Relaxed structures: Zr(0001) on MgF2(101) (rutile structure)

The metal film is strained to fit the substrate, and the learned potential PET-MAD placed it. DFT then relaxed the substrate's upper half and the film's two nearest planes, with the rest of the film rigid.

The interface (32 F, 16 Mg and 24 Zr atoms), relaxed in r2SCAN+rVV10:
72
Lattice="-5.5163 0 0 0 -9.2085 0 0 0 30.3689" pbc="T T F"
F -4.519 -5.987 5.502
F -1.76 -5.523 5.5
F -4.519 -1.383 5.502
F -1.76 -0.919 5.5
Mg -0.538 -6.774 6.284
Mg -3.295 -4.739 6.286
Mg -0.538 -2.17 6.284
Mg -3.295 -0.135 6.286
F -4.936 -8.308 6.948
F -2.177 -7.807 6.948
F -4.936 -3.704 6.948
F -2.177 -3.202 6.948
F -0.666 -6 8.078
F -3.423 -5.511 8.079
F -0.666 -1.396 8.078
F -3.423 -0.907 8.079
Mg -5.024 -9.181 8.784
Mg -2.265 -6.935 8.786
Mg -5.024 -4.577 8.784
Mg -2.265 -2.331 8.786
F -1.098 -8.3 9.56
F -3.857 -7.815 9.56
F -1.098 -3.696 9.56
F -3.857 -3.211 9.56
F -2.333 -6.003 10.553
F -5.077 -5.5 10.566
F -2.319 -1.409 10.567
F -5.091 -0.905 10.552
Mg -3.918 -6.91 11.33
Mg -1.162 -4.611 11.33
Mg -3.921 -2.299 11.33
Mg -1.16 0.001 11.329
F -2.738 -8.291 12.109
F -5.496 -7.828 12.109
F -2.744 -3.692 12.122
F -5.502 -3.218 12.122
F -1.267 -5.602 13.034
F -4.026 -1.311 13.035
F -4.02 -5.98 13.113
F -1.261 -0.931 13.112
Mg -0.058 -6.888 13.889
Mg -2.838 -4.659 13.872
Mg -0.081 -2.253 13.873
Mg -2.816 -0.024 13.888
F -4.446 -8.393 14.564
F -1.688 -7.729 14.565
F -1.349 -3.592 14.59
F -4.107 -3.321 14.59
Zr -4.436 -8.8 16.742
Zr -1.678 -7.323 16.743
Zr -1.314 -4.171 16.744
Zr -4.071 -2.746 16.742
Zr -4.288 -5.741 17.296
Zr -1.529 -1.178 17.296
Zr -3.117 -4.073 19.525
Zr -0.359 -2.849 19.525
Zr -0.444 -8.698 19.556
Zr -3.202 -7.432 19.556
Zr -0.693 -5.79 19.557
Zr -3.451 -1.131 19.556
Zr -4.34 -8.835 22.273
Zr -1.582 -7.3 22.273
Zr -4.34 -5.765 22.273
Zr -1.582 -4.231 22.273
Zr -4.34 -2.696 22.273
Zr -1.582 -1.161 22.273
Zr -0.662 -8.835 24.842
Zr -3.421 -7.3 24.842
Zr -0.662 -5.765 24.842
Zr -3.421 -4.231 24.842
Zr -0.662 -2.696 24.842
Zr -3.421 -1.161 24.842

The strained film alone (24 Zr atoms), relaxed in r2SCAN+rVV10:
24
Lattice="-5.5163 0 0 0 -9.2085 0 0 0 30.3689" pbc="T T F"
Zr -4.191 -8.832 16.943
Zr -1.432 -7.297 16.941
Zr -4.204 -2.687 16.943
Zr -1.443 -4.233 16.958
Zr -4.241 -5.77 17.205
Zr -1.478 -1.157 17.203
Zr -0.375 -8.75 19.536
Zr -3.133 -7.384 19.537
Zr -3.157 -4.16 19.549
Zr -0.546 -5.761 19.595
Zr -0.398 -2.765 19.553
Zr -3.303 -1.166 19.592
Zr -4.34 -8.835 22.273
Zr -1.582 -7.3 22.273
Zr -4.34 -5.765 22.273
Zr -1.582 -4.231 22.273
Zr -4.34 -2.696 22.273
Zr -1.582 -1.161 22.273
Zr -0.662 -8.835 24.842
Zr -3.421 -7.3 24.842
Zr -0.662 -5.765 24.842
Zr -3.421 -4.231 24.842
Zr -0.662 -2.696 24.842
Zr -3.421 -1.161 24.842

The substrate's slab alone (32 F and 16 Mg atoms), relaxed in r2SCAN+rVV10:
48
Lattice="-5.5163 0 0 0 -9.2085 0 0 0 30.3689" pbc="T T F"
F -4.519 -5.987 5.502
F -1.76 -5.523 5.5
F -4.519 -1.383 5.502
F -1.76 -0.919 5.5
Mg -0.538 -6.774 6.284
Mg -3.295 -4.739 6.286
Mg -0.538 -2.17 6.284
Mg -3.295 -0.135 6.286
F -4.936 -8.308 6.948
F -2.177 -7.807 6.948
F -4.936 -3.704 6.948
F -2.177 -3.202 6.948
F -0.666 -6 8.078
F -3.423 -5.511 8.079
F -0.666 -1.396 8.078
F -3.423 -0.907 8.079
Mg -5.024 -9.181 8.784
Mg -2.265 -6.935 8.786
Mg -5.024 -4.577 8.784
Mg -2.265 -2.331 8.786
F -1.098 -8.3 9.56
F -3.857 -7.815 9.56
F -1.098 -3.696 9.56
F -3.857 -3.211 9.56
F -2.34 -5.998 10.561
F -5.098 -5.513 10.561
F -2.34 -1.394 10.561
F -5.098 -0.908 10.561
Mg -3.933 -6.878 11.335
Mg -1.173 -4.632 11.334
Mg -3.933 -2.274 11.335
Mg -1.173 -0.027 11.334
F -2.776 -8.302 12.042
F -0.017 -7.812 12.043
F -2.776 -3.698 12.042
F -0.017 -3.207 12.043
F -4.018 -6.009 13.174
F -1.258 -5.498 13.174
F -4.018 -1.405 13.174
F -1.258 -0.894 13.174
Mg -2.9 -9.074 13.835
Mg -0.142 -7.038 13.835
Mg -2.9 -4.47 13.835
Mg -0.142 -2.434 13.835
F -4.441 -8.294 14.618
F -1.684 -7.816 14.618
F -4.441 -3.69 14.618
F -1.684 -3.212 14.618

The strained film alone (24 Zr atoms), relaxed in r2SCAN+rVV10:
24
Lattice="-5.5163 0 0 0 -9.2085 0 0 0 30.3689" pbc="T T F"
Zr -0.291 -7.75 16.409
Zr -3.049 -6.216 16.409
Zr -0.291 -4.681 16.409
Zr -3.049 -3.146 16.409
Zr -0.291 -1.611 16.409
Zr -3.049 -0.077 16.409
Zr -1.976 -7.758 18.917
Zr -4.735 -6.223 18.917
Zr -1.976 -4.689 18.917
Zr -4.735 -3.154 18.917
Zr -1.976 -1.619 18.917
Zr -4.735 -0.084 18.917
Zr -0.347 -7.756 21.628
Zr -3.106 -6.222 21.628
Zr -0.347 -4.687 21.628
Zr -3.106 -3.152 21.628
Zr -0.347 -1.617 21.628
Zr -3.106 -0.083 21.628
Zr -2.186 -7.756 24.197
Zr -4.944 -6.222 24.197
Zr -2.186 -4.687 24.197
Zr -4.944 -3.152 24.197
Zr -2.186 -1.617 24.197
Zr -4.944 -0.083 24.197
